Relaxed surfaces of ZrCu2Cd (Fm-3m)

Miller indices refer to the conventional cell with roughly a = 6.4 Å. A slab's termination, or an adsorbate's site, needn't be the most stable one. Unless it was free, the lattice is the bulk crystal's, which may come from another functional.

A (110) slab (4 Cd, 8 Cu and 4 Zr atoms), relaxed in RPBE:
16
Lattice="4.5779 0 0 0 6.4742 0 0 0 21.8669" pbc="T T F"
Zr 0 0 7.52
Cd 0 3.237 7.482
Cu 2.289 1.452 7.587
Cu 2.289 5.022 7.587
Cu 0 1.547 9.732
Zr 2.289 3.237 9.71
Cu 0 4.927 9.732
Cd 2.289 0 9.953
Cd 0 3.237 11.914
Cu 2.289 1.69 12.135
Cu 2.289 4.784 12.135
Zr 0 0 12.157
Cu 0 1.785 14.28
Zr 2.289 3.237 14.347
Cu 0 4.689 14.28
Cd 2.289 0 14.385

A (110) slab with CO added as an adsorbate (1 C, 8 Cd, 16 Cu, 1 O and 8 Zr atoms), relaxed in RPBE with the first 16 atoms held:
34
Lattice="4.5779 6.4742 0 -4.5779 6.4742 0 0 0 21.8669" pbc="T T F"
Cd 0 3.237 6.232
Cd 0 9.711 6.232
Zr 0 0 6.27
Cu -2.289 5.022 6.337
Cu 2.289 5.022 6.337
Zr 0 6.474 6.27
Cu -2.289 7.926 6.337
Cu 2.289 7.926 6.337
Cu 0 1.547 8.482
Zr -2.289 3.237 8.46
Zr 2.289 3.237 8.46
Cu 0 4.927 8.482
Cu 0 8.021 8.482
Cu 0 11.401 8.482
Cd -2.289 6.474 8.703
Cd 2.289 6.474 8.703
Cd -0.016 3.237 10.679
Cd -0.005 9.711 10.727
Zr 0.004 0.035 10.847
Zr 0.004 6.439 10.848
Cu 2.286 4.728 10.904
Cu -2.313 4.759 10.87
Cu -2.293 8.22 10.904
Cu 2.266 8.189 10.87
Cu 0.123 1.798 13.019
Cu 0.123 4.677 13.02
Cd -2.168 6.476 13.088
Cd 2.41 6.472 13.088
Cu 0.153 7.914 13.062
Cu 0.153 11.508 13.061
Zr 2.171 9.711 13.184
Zr -2.056 9.711 13.3
C 0.264 9.71 14.224
O -0.805 9.711 14.998

A (110) slab (8 Cd, 16 Cu and 8 Zr atoms), relaxed in RPBE with the first 16 atoms held:
32
Lattice="4.5779 6.4742 0 -4.5779 6.4742 0 0 0 21.8669" pbc="T T F"
Cd 0 3.237 6.232
Cd 0 9.711 6.232
Zr 0 0 6.27
Cu -2.289 5.022 6.337
Cu 2.289 5.022 6.337
Zr 0 6.474 6.27
Cu -2.289 7.926 6.337
Cu 2.289 7.926 6.337
Cu 0 1.547 8.482
Zr -2.289 3.237 8.46
Zr 2.289 3.237 8.46
Cu 0 4.927 8.482
Cu 0 8.021 8.482
Cu 0 11.401 8.482
Cd -2.289 6.474 8.703
Cd 2.289 6.474 8.703
Cd -0.001 3.237 10.667
Cd -0.001 9.711 10.667
Cu -2.29 4.785 10.879
Cu 2.289 4.785 10.879
Zr -4.575 6.475 10.916
Zr 0.003 6.474 10.916
Cu -2.29 8.163 10.879
Cu 2.288 8.163 10.879
Cu 0.02 1.781 13.038
Cu 0.019 4.693 13.039
Cu 0.02 8.253 13.038
Cu 0.02 11.168 13.036
Zr -2.27 3.237 13.093
Cd -2.275 6.474 13.134
Cd 2.303 6.474 13.135
Zr -2.271 9.711 13.093
